Relaxed surfaces of Ni2TiO4 (Fd-3m)

Miller indices refer to the conventional cell with roughly a = 8.4 Å. A slab's termination, or an adsorbate's site, needn't be the most stable one. Unless it was free, the lattice is the bulk crystal's, which may come from another functional.

A (100) slab with OH added as an adsorbate (1 H, 24 Ni, 49 O and 12 Ti atoms, net moment 48.9 μB), relaxed in RPBE with the first 48 atoms held:
86
Lattice="5.9912 5.9912 0 -5.9912 5.9912 0 0 0 27.4455" pbc="T T F"
O -1.641 4.365 5.982
O 4.35 4.365 5.982
O -1.641 7.617 5.982
O 4.35 7.617 5.982
Ni -2.303 5.991 6.334
Ni 3.689 5.991 6.334
Ti -1.569 2.996 7.109
Ti -1.569 8.987 7.109
O 0.056 2.996 8.191
O 2.838 2.996 8.219
O -3.051 5.991 8.176
O 2.94 5.991 8.176
O 0.056 8.987 8.191
O 2.838 8.987 8.219
Ni 1.44 1.481 8.307
Ni 1.44 4.51 8.307
O -5.941 5.991 8.348
O 0.05 5.991 8.348
Ni 1.44 7.473 8.307
Ni 1.44 10.501 8.307
Ti -1.491 5.991 9.303
Ti 4.5 5.991 9.303
Ni -0.021 2.996 10.332
Ni 2.983 2.996 10.332
Ni -0.021 8.987 10.332
Ni 2.983 8.987 10.332
O -1.511 1.535 10.369
O 1.495 1.534 10.359
O -1.511 4.456 10.369
O 1.495 4.457 10.359
O -1.511 7.526 10.369
O 1.495 7.526 10.359
O -1.511 10.447 10.369
O 1.495 10.448 10.359
Ti -4.509 5.991 11.427
Ti 1.482 5.991 11.427
O -2.984 2.996 12.456
O -0.043 2.996 12.45
Ni -1.515 4.493 12.473
Ni 4.477 4.493 12.473
O -2.984 5.991 12.489
O -0.043 5.991 12.495
O 3.007 5.991 12.489
O 5.948 5.991 12.495
Ni -1.515 7.489 12.473
Ni 4.477 7.489 12.473
O -2.984 8.987 12.456
O -0.043 8.987 12.45
Ti 1.48 3.019 13.531
Ti 1.483 8.976 13.519
O -4.491 4.523 14.583
O -1.519 4.541 14.567
O 1.483 4.528 14.613
O 4.489 4.536 14.567
Ni -3.007 5.993 14.599
Ni -0.017 5.977 14.642
Ni 2.975 5.967 14.633
Ni 5.975 5.995 14.595
O -4.493 7.446 14.572
O -1.497 7.438 14.562
O 1.499 7.45 14.603
O 4.463 7.438 14.563
Ti -1.52 2.992 15.617
Ti -1.459 8.98 15.616
O 0.015 2.966 16.538
Ni 1.446 1.535 16.601
O 0.071 8.987 16.592
Ni 1.449 10.465 16.632
O -5.918 6.011 16.727
O -3.15 5.991 16.717
Ni 1.45 7.501 16.654
O -3.009 8.954 16.707
Ni 1.419 4.452 16.818
O 0.028 6.021 16.809
O 2.865 5.984 16.751
O 2.945 8.988 16.802
Ti 4.464 5.99 17.806
Ti -1.614 6.078 17.853
Ni -2.233 3.038 18.633
Ni -2.584 9.144 18.69
O 1.63 3.813 18.78
O 4.537 4.557 18.896
O 4.341 7.36 18.937
O -1.808 7.509 18.919
O -1.701 4.708 19.002
H 1.333 4.296 19.569

A (100) slab with OH added as an adsorbate (1 H, 24 Ni, 49 O and 12 Ti atoms, net moment 48.8 μB), relaxed in RPBE with the first 48 atoms held:
86
Lattice="5.9912 5.9912 0 -5.9912 5.9912 0 0 0 27.4455" pbc="T T F"
O -1.641 4.365 5.982
O 4.35 4.365 5.982
O -1.641 7.617 5.982
O 4.35 7.617 5.982
Ni -2.303 5.991 6.334
Ni 3.689 5.991 6.334
Ti -1.569 2.996 7.109
Ti -1.569 8.987 7.109
O 0.056 2.996 8.191
O 2.838 2.996 8.219
O -3.051 5.991 8.176
O 2.94 5.991 8.176
O 0.056 8.987 8.191
O 2.838 8.987 8.219
Ni 1.44 1.481 8.307
Ni 1.44 4.51 8.307
O -5.941 5.991 8.348
O 0.05 5.991 8.348
Ni 1.44 7.473 8.307
Ni 1.44 10.501 8.307
Ti -1.491 5.991 9.303
Ti 4.5 5.991 9.303
Ni -0.021 2.996 10.332
Ni 2.983 2.996 10.332
Ni -0.021 8.987 10.332
Ni 2.983 8.987 10.332
O -1.511 1.535 10.369
O 1.495 1.534 10.359
O -1.511 4.456 10.369
O 1.495 4.457 10.359
O -1.511 7.526 10.369
O 1.495 7.526 10.359
O -1.511 10.447 10.369
O 1.495 10.448 10.359
Ti -4.509 5.991 11.427
Ti 1.482 5.991 11.427
O -2.984 2.996 12.456
O -0.043 2.996 12.45
Ni -1.515 4.493 12.473
Ni 4.477 4.493 12.473
O -2.984 5.991 12.489
O -0.043 5.991 12.495
O 3.007 5.991 12.489
O 5.948 5.991 12.495
Ni -1.515 7.489 12.473
Ni 4.477 7.489 12.473
O -2.984 8.987 12.456
O -0.043 8.987 12.45
Ti 1.481 2.972 13.53
Ti 1.483 8.998 13.519
O -4.494 4.535 14.6
O -1.524 4.538 14.567
O 1.496 4.535 14.571
O 4.49 4.544 14.561
Ni -3.017 6.015 14.633
Ni -0.018 5.988 14.596
Ni 2.983 5.991 14.598
Ni 5.972 6.004 14.641
O -1.505 7.447 14.567
O 4.474 7.448 14.571
O -4.511 7.458 14.615
O 1.499 7.46 14.581
Ti -1.513 3.001 15.627
Ti -1.464 8.994 15.62
O 0.022 3.022 16.566
Ni 1.452 4.461 16.6
Ni 1.441 7.512 16.631
O 0.069 8.992 16.59
O 2.979 3.032 16.708
O -3.127 5.989 16.741
O 0.074 5.976 16.721
O 2.84 6.001 16.712
Ni 1.448 10.473 16.651
Ni 1.407 1.523 16.824
O 2.943 8.99 16.796
O 0.014 11.945 16.795
Ti -1.528 6.003 17.809
Ti 4.368 5.912 17.853
Ni -2.254 2.99 18.628
Ni -2.63 8.839 18.705
O 1.68 1.895 18.769
O 4.123 4.488 18.923
O -1.448 7.443 18.858
O -1.596 4.626 18.954
O 4.302 7.307 18.971
H 0.918 2.187 19.295

A (100) slab (24 Ni, 48 O and 12 Ti atoms, net moment 48 μB), relaxed in RPBE with the first 48 atoms held:
84
Lattice="5.9912 5.9912 0 -5.9912 5.9912 0 0 0 27.4455" pbc="T T F"
O -1.641 4.365 5.982
O 4.35 4.365 5.982
O -1.641 7.617 5.982
O 4.35 7.617 5.982
Ni -2.303 5.991 6.334
Ni 3.689 5.991 6.334
Ti -1.569 2.996 7.109
Ti -1.569 8.987 7.109
O 0.056 2.996 8.191
O 2.838 2.996 8.219
O -3.051 5.991 8.176
O 2.94 5.991 8.176
O 0.056 8.987 8.191
O 2.838 8.987 8.219
Ni 1.44 1.481 8.307
Ni 1.44 4.51 8.307
O -5.941 5.991 8.348
O 0.05 5.991 8.348
Ni 1.44 7.473 8.307
Ni 1.44 10.501 8.307
Ti -1.491 5.991 9.303
Ti 4.5 5.991 9.303
Ni -0.021 2.996 10.332
Ni 2.983 2.996 10.332
Ni -0.021 8.987 10.332
Ni 2.983 8.987 10.332
O -1.511 1.535 10.369
O 1.495 1.534 10.359
O -1.511 4.456 10.369
O 1.495 4.457 10.359
O -1.511 7.526 10.369
O 1.495 7.526 10.359
O -1.511 10.447 10.369
O 1.495 10.448 10.359
Ti -4.509 5.991 11.427
Ti 1.482 5.991 11.427
O -2.984 2.996 12.456
O -0.043 2.996 12.45
Ni -1.515 4.493 12.473
Ni 4.477 4.493 12.473
O -2.984 5.991 12.489
O -0.043 5.991 12.495
O 3.007 5.991 12.489
O 5.948 5.991 12.495
Ni -1.515 7.489 12.473
Ni 4.477 7.489 12.473
O -2.984 8.987 12.456
O -0.043 8.987 12.45
Ti 1.481 2.996 13.519
Ti 1.481 8.987 13.519
O -4.497 4.53 14.587
O -1.512 4.531 14.577
O 1.494 4.53 14.588
O 4.478 4.53 14.576
Ni -3.009 5.991 14.614
Ni -0.022 5.991 14.614
Ni 2.983 5.991 14.613
Ni 5.97 5.991 14.613
O -4.498 7.452 14.586
O -1.512 7.452 14.576
O 1.493 7.452 14.587
O 4.479 7.451 14.576
Ti -1.493 2.995 15.642
Ti -1.493 8.986 15.643
Ni 1.438 1.515 16.638
O 0.048 2.995 16.597
Ni 1.439 4.477 16.64
Ni 1.437 7.505 16.639
O 0.048 8.987 16.598
Ni 1.439 10.468 16.64
O -3.155 5.991 16.726
O 2.836 5.992 16.724
O 2.939 2.995 16.77
O -5.937 5.99 16.754
O 0.053 5.991 16.757
O 2.94 8.987 16.77
Ti -1.573 5.991 17.838
Ti 4.419 5.99 17.833
Ni -2.306 3 18.614
Ni -2.308 8.991 18.614
O -1.653 4.627 18.974
O 4.341 4.626 18.97
O -1.651 7.362 18.961
O 4.349 7.364 18.954
